Relaxed surfaces of Nb4N3Ir2 (R3m)

Miller indices refer to the conventional cell with roughly a = 2.9 Å, c = 45.2 Å. A slab's termination, or an adsorbate's site, needn't be the most stable one. Unless it was free, the lattice is the bulk crystal's, which may come from another functional.

A (0001) slab (2 Ir, 3 N and 4 Nb atoms), relaxed in RPBE:
9
Lattice="2.9353 0 0 -1.4676 2.542 0 0 0 27.8238" pbc="T T F"
Ir 0 0 7.45
Nb 0 1.695 9.552
N 0 0 11.038
Nb 0 1.695 12.467
N 0 0 13.923
Nb 0 1.695 15.379
N 0 0 16.808
Nb 0 1.695 18.293
Ir 0 0 20.395

A (0001) slab with F added as an adsorbate (1 F, 6 Ir, 9 N and 12 Nb atoms), relaxed in RPBE with the first 21 atoms held:
28
Lattice="0 5.0841 0 -4.4029 2.542 0 0 0 27.8238" pbc="T T F"
Ir 0 0 6.2
Ir -1.468 2.542 6.2
Ir -2.935 5.084 6.2
Nb -2.935 1.695 8.302
Nb 0 1.695 8.302
Nb -1.468 4.237 8.302
N 0 0 9.788
N -1.468 2.542 9.788
N -2.935 5.084 9.788
Nb -2.935 1.695 11.217
Nb 0 1.695 11.217
Nb -1.468 4.237 11.217
N 0 0 12.673
N -1.468 2.542 12.673
N -2.935 5.084 12.673
Nb -2.935 1.695 14.129
Nb 0 1.695 14.129
Nb -1.468 4.237 14.129
N 0 0 15.558
N -1.468 2.542 15.558
N -2.935 5.084 15.558
Nb -2.937 1.696 17.044
Nb -0.005 1.678 17.039
Nb -1.456 4.25 17.039
Ir -4.343 2.508 19.146
Ir -1.454 2.636 19.134
Ir -3.01 5.025 19.134
F -4.302 2.484 21.155

A (0001) slab with F added as an adsorbate (1 F, 6 Ir, 9 N and 12 Nb atoms), relaxed in RPBE with the first 21 atoms held:
28
Lattice="0 5.0841 0 -4.4029 2.542 0 0 0 27.8238" pbc="T T F"
Ir 0 0 6.2
Ir -1.468 2.542 6.2
Ir -2.935 5.084 6.2
Nb -2.935 1.695 8.302
Nb 0 1.695 8.302
Nb -1.468 4.237 8.302
N 0 0 9.788
N -1.468 2.542 9.788
N -2.935 5.084 9.788
Nb -2.935 1.695 11.217
Nb 0 1.695 11.217
Nb -1.468 4.237 11.217
N 0 0 12.673
N -1.468 2.542 12.673
N -2.935 5.084 12.673
Nb -2.935 1.695 14.129
Nb 0 1.695 14.129
Nb -1.468 4.237 14.129
N 0 0 15.558
N -1.468 2.542 15.558
N -2.935 5.084 15.558
Nb -2.923 1.706 17.047
Nb -0.003 1.678 17.047
Nb -1.473 4.24 17.028
Ir -1.401 2.617 19.139
Ir -0.032 4.989 19.139
Ir -2.955 5.095 19.104
F -0.617 3.745 20.974
